Relaxed point defects in ThHfO4 (P2/c)

Each is one defect in a periodic cell, named by the atoms that it adds and removes. Nearby atoms may have rearranged, and its site needn't be the most stable one. Unless it was free, the lattice is the bulk crystal's, which may come from another functional.

N in place of one O atom (Hf12NO47Th12, charge +3), loosely relaxed in r2SCAN:
72
Lattice="5.9246 -5.5885 -5.472 5.9246 5.5885 -5.472 4.1098 0 10.9623" pbc="T T T"
O 10.428 0.457 -8.814
Hf 8.722 -1.717 -6.853
Th 11.343 1.378 -6.875
O 10.032 -0.404 -6.076
O 7.322 -2.663 -5.533
O 7.307 3.062 -5.534
O 9.8 2.511 -5.425
O 12.527 0.418 -5.089
O 7.178 0.381 -4.979
Th 5.703 -1.248 -4.113
Th 11.158 -1.244 -4.148
Hf 8.412 1.702 -4.096
Th 5.697 4.16 -4.141
Hf 8.454 -3.569 -4.04
O 9.704 0.394 -3.284
O 4.331 0.419 -3.22
O 6.992 -2.937 -2.801
O 7.02 2.586 -2.791
O 4.19 -2.502 -2.693
O 9.525 -2.504 -2.686
O 9.546 3.017 -2.665
O 4.182 3.096 -2.702
O 7.175 5.394 -2.362
O 12.262 -0.373 -2.269
O 6.869 -0.331 -2.23
Hf 2.787 -1.729 -1.369
Hf 8.106 -1.646 -1.359
Th 10.822 1.287 -1.385
Th 5.456 1.299 -1.34
Hf 8.227 3.78 -1.315
O 4.005 -0.396 -0.473
O 9.391 -0.379 -0.515
O 14.804 -0.442 -0.524
O 6.713 -2.476 -0.074
O 12.047 -2.545 -0.071
O 6.752 3.079 -0.067
O 9.206 -3.05 0.026
O 9.223 2.512 0.057
O 3.938 2.594 0.072
O 6.513 0.415 0.546
O 11.942 0.383 0.495
Hf 7.805 -3.854 1.306
Th 5.174 -1.363 1.338
Hf 13.16 1.725 1.347
Th 10.485 -1.28 1.356
Hf 7.805 1.714 1.388
N 1.985 -0.064 1.846
O 9.076 -5.151 2.174
O 3.355 0.26 2.185
O 9.061 0.399 2.23
O 6.431 -3.056 2.635
O 11.732 -3.06 2.687
O 6.42 2.516 2.701
O 11.757 2.529 2.673
O 8.904 -2.517 2.784
O 8.905 3.066 2.792
O 6.157 -0.407 3.25
O 11.594 -0.408 3.253
Th 10.071 -4.219 3.99
Hf 7.486 -1.688 4.091
Th 10.182 1.299 4.092
Hf 7.526 3.875 4.096
Th 4.883 1.328 4.185
O 3.506 -0.434 4.95
O 8.728 -0.375 4.964
O 6.127 -2.516 5.414
O 8.597 -3.049 5.493
O 8.611 2.526 5.568
O 5.938 0.412 6.024
Th 4.568 -1.33 6.872
Hf 7.198 1.721 6.864
O 5.595 -0.381 8.875

N in place of one O atom (Hf12NO47Th12, atomic moments summing to 0.8 μB), loosely relaxed in r2SCAN:
72
Lattice="5.9246 -5.5885 -5.472 5.9246 5.5885 -5.472 4.1098 0 10.9623" pbc="T T T"
O 10.3 0.412 -8.724
Hf 8.726 -1.723 -6.862
Th 11.39 1.278 -6.821
O 9.986 -0.417 -5.989
O 7.338 -2.539 -5.572
O 7.342 3.075 -5.529
O 9.823 2.516 -5.424
O 7.181 0.408 -4.968
O 12.476 0.416 -4.943
Hf 8.447 -3.926 -4.181
Th 5.79 -1.292 -4.124
Th 11.07 -1.3 -4.1
Hf 8.431 1.726 -4.109
Th 5.75 4.27 -4.115
O 4.363 0.408 -3.259
O 9.689 0.421 -3.251
N 7.124 -3.086 -2.769
O 7.034 2.506 -2.791
O 4.229 -2.516 -2.689
O 9.421 -2.508 -2.694
O 4.189 3.069 -2.705
O 9.511 3.07 -2.681
O 6.862 -0.38 -2.217
O 12.175 -0.419 -2.218
O 6.84 5.137 -2.212
Hf 2.815 -1.732 -1.377
Th 5.462 1.306 -1.381
Th 10.79 1.302 -1.354
Hf 8.117 3.851 -1.36
Hf 8.083 -1.687 -1.312
O 4.044 -0.399 -0.502
O 9.407 -0.406 -0.501
O 14.689 -0.42 -0.51
O 6.718 -2.504 -0.006
O 12.042 -2.52 -0.046
O 3.916 2.532 0.029
O 6.726 3.071 -0.039
O 9.205 -3.068 0.078
O 9.207 2.504 0.058
O 1.225 0.386 0.494
O 6.571 0.4 0.508
O 11.896 0.414 0.526
Hf 7.818 -3.863 1.39
Th 5.158 -1.306 1.389
Th 10.488 -1.303 1.379
Hf 7.809 1.723 1.379
Hf 13.155 1.722 1.382
O 9.074 -5.181 2.226
O 3.775 0.404 2.223
O 9.078 0.416 2.229
O 6.43 -3.078 2.713
O 11.748 -3.081 2.682
O 6.398 2.509 2.688
O 11.763 2.511 2.701
O 8.905 -2.514 2.799
O 8.896 3.071 2.791
O 6.255 -0.409 3.267
O 11.582 -0.409 3.257
Th 10.169 -4.289 4.1
Hf 7.515 -1.718 4.121
Th 4.828 1.303 4.115
Th 10.179 1.303 4.112
Hf 7.504 3.859 4.11
O 3.448 -0.42 4.962
O 8.784 -0.412 4.964
O 6.13 -2.509 5.443
O 8.613 -3.076 5.531
O 8.602 2.503 5.524
O 5.942 0.41 5.988
Th 4.553 -1.312 6.849
Hf 7.212 1.711 6.84
O 5.656 -0.424 8.731

N in place of one O atom (Hf12NO47Th12, charge +2, atomic moments summing to 0.7 μB), loosely relaxed in r2SCAN:
72
Lattice="5.9246 -5.5885 -5.472 5.9246 5.5885 -5.472 4.1098 0 10.9623" pbc="T T T"
O 10.322 0.436 -8.717
Hf 8.729 -1.726 -6.85
Th 11.374 1.271 -6.811
O 10.001 -0.385 -5.995
O 7.394 -2.599 -5.527
O 7.345 3.079 -5.541
O 9.822 2.555 -5.423
O 7.174 0.415 -4.978
O 12.489 0.364 -4.958
Th 5.77 -1.279 -4.196
Th 11.1 -1.277 -4.123
Hf 8.435 1.724 -4.115
Th 5.734 4.265 -4.123
O 9.707 0.428 -3.258
O 4.35 0.385 -3.247
O 7.035 2.495 -2.787
N 7.738 -3.077 -2.696
O 8.967 -2.412 -2.696
O 4.197 3.056 -2.695
O 9.5 3.097 -2.683
O 4.296 -2.492 -2.642
O 6.788 -0.443 -2.302
O 12.17 -0.438 -2.23
O 6.869 5.179 -2.23
Hf 2.807 -1.697 -1.374
Th 5.479 1.316 -1.434
Hf 8.106 3.856 -1.352
Th 10.812 1.31 -1.344
Hf 7.909 -1.422 -1.012
O 9.484 -0.368 -0.467
O 14.665 -0.432 -0.52
O 3.862 -0.221 -0.345
O 6.602 -2.564 0.035
O 12.035 -2.543 -0.045
O 3.999 2.555 -0.007
O 6.714 3.01 -0.049
O 9.139 -2.996 0.081
O 9.198 2.5 0.072
O 6.822 0.164 0.313
O 1.172 0.337 0.445
O 11.928 0.419 0.537
Hf 2.671 1.436 1.029
Hf 7.814 -3.869 1.391
Th 5.131 -1.325 1.442
Th 10.528 -1.295 1.412
Hf 7.824 1.685 1.377
Hf 13.164 1.735 1.383
O 9.063 -5.194 2.207
O 9.086 0.399 2.244
O 3.855 0.48 2.278
O 6.34 2.483 2.645
O 6.421 -3.063 2.71
O 11.757 -3.07 2.7
O 11.8 2.538 2.714
O 8.899 -2.529 2.799
O 8.864 3.037 2.776
O 6.273 -0.385 3.244
O 11.602 -0.403 3.284
Th 10.126 -4.301 4.076
Hf 7.514 -1.713 4.112
Th 10.19 1.329 4.102
Hf 7.499 3.841 4.108
Th 4.838 1.287 4.195
O 3.459 -0.429 4.967
O 8.78 -0.397 4.97
O 6.134 -2.505 5.435
O 8.622 -3.053 5.535
O 8.6 2.499 5.535
O 5.952 0.395 5.988
Th 4.55 -1.339 6.857
Hf 7.213 1.706 6.851
O 5.651 -0.41 8.716

N in place of one O atom (Hf12NO47Th12, charge +1), loosely relaxed in r2SCAN:
72
Lattice="5.9246 -5.5885 -5.472 5.9246 5.5885 -5.472 4.1098 0 10.9623" pbc="T T T"
O 10.319 0.431 -8.782
Th 11.434 1.265 -6.878
Hf 8.714 -1.724 -6.85
O 10.02 -0.439 -6.021
O 7.299 -2.508 -5.534
O 7.34 2.943 -5.499
O 9.829 2.468 -5.395
O 7.174 0.354 -4.958
O 12.534 0.379 -4.992
Hf 8.444 -3.925 -4.169
Th 5.748 4.259 -4.178
Th 5.765 -1.295 -4.087
Th 11.086 -1.314 -4.11
Hf 8.402 1.674 -4.077
O 9.699 0.383 -3.251
O 4.305 0.394 -3.221
O 7.06 -3.117 -2.843
O 7.018 2.493 -2.781
O 9.538 -2.521 -2.687
O 4.176 3.079 -2.711
O 9.509 3.053 -2.682
O 4.24 -2.569 -2.64
O 6.926 5.199 -2.363
O 6.888 -0.421 -2.236
O 12.195 -0.4 -2.233
Hf 8.145 -1.735 -1.382
Th 5.472 1.283 -1.359
Th 10.784 1.298 -1.377
Hf 8.1 3.86 -1.413
O 1.641 -0.213 -1.267
Hf 2.923 -1.843 -1.23
O 4.231 -0.509 -0.516
O 9.387 -0.414 -0.515
O 14.671 -0.392 -0.527
O 6.748 -2.54 -0.066
O 6.732 3.072 -0.073
O 12.056 -2.516 -0.043
O 3.878 2.498 0.031
O 9.224 -3.068 0.058
O 9.22 2.546 0.065
N 1.459 0.208 0.16
O 6.594 0.406 0.525
O 11.862 0.458 0.544
Hf 7.812 -3.865 1.346
Th 5.203 -1.308 1.399
Th 10.484 -1.281 1.37
Hf 7.817 1.729 1.372
Hf 13.118 1.756 1.417
O 9.128 -5.141 2.207
O 3.81 0.426 2.209
O 9.095 0.438 2.231
O 6.437 -3.069 2.692
O 11.72 -3.064 2.702
O 6.429 2.516 2.687
O 11.76 2.72 2.712
O 8.881 -2.462 2.799
O 8.909 3.094 2.784
O 11.619 -0.362 3.244
O 6.262 -0.373 3.29
Th 10.05 -4.138 4.115
Hf 7.492 -1.679 4.136
Th 4.847 1.329 4.112
Th 10.183 1.299 4.127
Hf 7.513 3.874 4.1
O 3.453 -0.426 4.927
O 8.77 -0.391 4.981
O 6.088 -2.492 5.427
O 8.612 2.513 5.522
O 8.554 -3.029 5.57
O 5.906 0.4 6.13
Th 4.475 -1.322 6.779
Hf 7.213 1.751 6.865

N in place of one O atom (Hf24NO95Th24, charge -1), loosely relaxed in r2SCAN:
144
Lattice="-6.5295 0 10.9501 -4.7147 11.177 -5.4842 -4.7147 -11.177 -5.4842" pbc="T T T"
O -8.311 -3.097 -8.269
N -8.32 2.553 -8.259
O -8.495 -0.452 -7.711
Hf -7.222 -1.734 -6.855
Th -9.848 1.333 -6.891
Hf -7.259 3.824 -6.893
O -5.957 -6.014 -6.002
O -11.285 -0.419 -6.002
O -5.965 -0.428 -5.998
O -5.936 5.168 -6.008
O -6.142 -8.682 -5.452
O -8.612 -2.513 -5.528
O -8.608 3.105 -5.48
O -6.134 -3.089 -5.436
O -6.134 2.499 -5.432
O -6.138 8.097 -5.444
O -8.786 -5.171 -4.969
O -8.777 0.42 -4.971
Th -4.832 -6.924 -4.074
Hf -7.522 -3.868 -4.108
Th -10.183 -1.29 -4.129
Th -4.866 -1.297 -4.114
Hf -7.531 1.73 -4.112
Th -10.187 4.291 -4.118
Th -4.877 4.29 -4.131
Hf -7.528 7.32 -4.115
Th -4.866 9.876 -4.117
O -6.272 -10.764 -3.271
O -6.266 -5.167 -3.251
O -11.583 0.424 -3.268
O -6.262 0.422 -3.257
O -6.271 6.008 -3.261
O -8.917 -3.081 -2.787
O -3.599 -3.062 -2.792
O -8.919 2.505 -2.772
O -3.598 2.503 -2.785
O -6.469 -8.091 -2.712
O -11.758 -2.503 -2.709
O -6.44 -2.498 -2.703
O -11.755 3.078 -2.711
O -6.439 3.083 -2.698
O -6.438 8.668 -2.702
O -9.092 -6.004 -2.231
O -3.742 -5.935 -2.206
O -9.091 -0.416 -2.231
O -3.768 -0.412 -2.223
O -9.09 5.17 -2.225
O -3.773 5.165 -2.225
Hf -7.829 -7.311 -1.376
Th -10.489 -4.283 -1.381
Th -5.166 -4.281 -1.376
Hf -13.154 -1.729 -1.382
Hf -7.833 -1.723 -1.375
Hf -2.507 -1.723 -1.373
Th -10.496 1.303 -1.371
Th -5.167 1.305 -1.374
Hf -7.831 3.862 -1.373
Hf -2.502 3.865 -1.369
Th -5.166 6.887 -1.377
Hf -7.821 9.458 -1.375
O -6.571 -6.002 -0.522
O -11.883 -0.425 -0.535
O -6.573 -0.412 -0.521
O -1.246 -0.419 -0.524
O -11.886 5.178 -0.537
O -6.567 5.17 -0.521
O -9.225 -8.099 -0.059
O -9.218 8.675 -0.05
O -6.741 -8.654 0.035
O -12.059 -3.083 0.032
O -6.745 -3.072 0.042
O -9.224 -2.505 -0.05
O -3.899 -2.497 -0.046
O -12.054 2.534 0.028
O -6.736 2.51 0.039
O -9.214 3.077 -0.046
O -3.902 3.084 -0.045
O -6.738 8.095 0.035
O -9.389 -5.169 0.505
O -4.092 -5.15 0.533
O -14.704 0.392 0.48
O -9.393 0.419 0.51
O -4.078 0.422 0.515
O -9.384 6.012 0.501
Hf -8.124 -9.45 1.351
Th -10.788 -6.892 1.357
Hf -13.45 -3.869 1.355
Hf -8.135 -3.858 1.365
Th -10.802 -1.296 1.367
Th -5.473 -1.301 1.364
Hf -13.493 1.739 1.377
Hf -8.129 1.724 1.362
Hf -2.809 1.727 1.37
Th -10.792 4.28 1.36
Th -5.471 4.287 1.368
Hf -8.13 7.318 1.362
O -12.188 -5.177 2.209
O -6.874 -5.164 2.218
O -12.198 0.41 2.217
O -6.87 0.417 2.217
O -12.177 6.014 2.197
O -6.867 6.011 2.215
O -9.518 -8.669 2.671
O -9.524 -3.084 2.692
O -4.206 -3.076 2.694
O -9.503 2.5 2.693
O -4.218 2.507 2.69
O -9.522 8.098 2.686
O -12.363 -2.519 2.772
O -7.045 -2.504 2.778
O -12.278 3.086 2.79
O -7.035 3.082 2.776
O -9.692 -6.009 3.24
O -9.696 -0.42 3.245
O -9.682 5.171 3.243
O -9.69 10.757 3.237
O -4.376 -0.418 3.251
Th -11.088 -9.874 4.097
Hf -8.426 -7.317 4.099
Th -11.094 -4.303 4.109
Th -5.775 -4.286 4.107
Hf -8.441 -1.727 4.102
Th -11.106 1.309 4.089
Th -5.775 1.299 4.103
Hf -8.434 3.86 4.099
Th -11.098 6.872 4.102
O -7.175 -0.421 4.953
O -7.168 5.167 4.952
O -9.83 -8.117 5.386
O -9.828 -2.512 5.427
O -9.821 3.079 5.428
O -9.824 8.66 5.428
O -7.348 -3.078 5.516
O -7.344 2.507 5.514
O -9.978 -5.18 5.98
O -9.997 0.415 5.986
O -4.675 0.419 5.987
O -9.986 5.996 5.986
Hf -8.739 -3.865 6.843
Th -6.079 -1.301 6.841
Hf -8.741 1.724 6.838
O -7.475 0.418 7.689
O -7.648 3.082 8.247
O -7.646 -2.509 8.255
